Relaxed structures from a DFT study of the gas-phase ligand exchange ZnCl2 + AlH3 → ZnHCl + AlH2Cl

They can include metastable forms and fragments. Learned potentials proposed many of the starting structures.

A free molecule (2 Cl and 1 Zn atoms, singlet), relaxed in ωB97X-D3(BJ):
3
pbc="F F F"
Zn -0.002 0.005 0.001
Cl -1.457 -0.745 1.289
Cl 1.459 0.741 -1.29

A free molecule (1 Cl, 1 H and 1 Zn atoms, singlet), relaxed in ωB97X-D3(BJ):
3
pbc="F F F"
Zn -0.067 -0.153 -0.098
Cl 0.672 1.499 0.97
H -0.604 -1.346 -0.872

The products' complex (1 Al, 2 Cl, 3 H and 1 Zn atoms, singlet), relaxed in ωB97X-D3(BJ):
7
pbc="F F F"
Zn -0.48 1.096 -1.047
Cl 1.603 -0.065 2.109
Cl -1.659 0.04 0.742
Al 0.364 -0.894 0.627
H -0.913 2.271 -1.931
H 0.766 -0.02 -0.813
H 0.319 -2.428 0.313
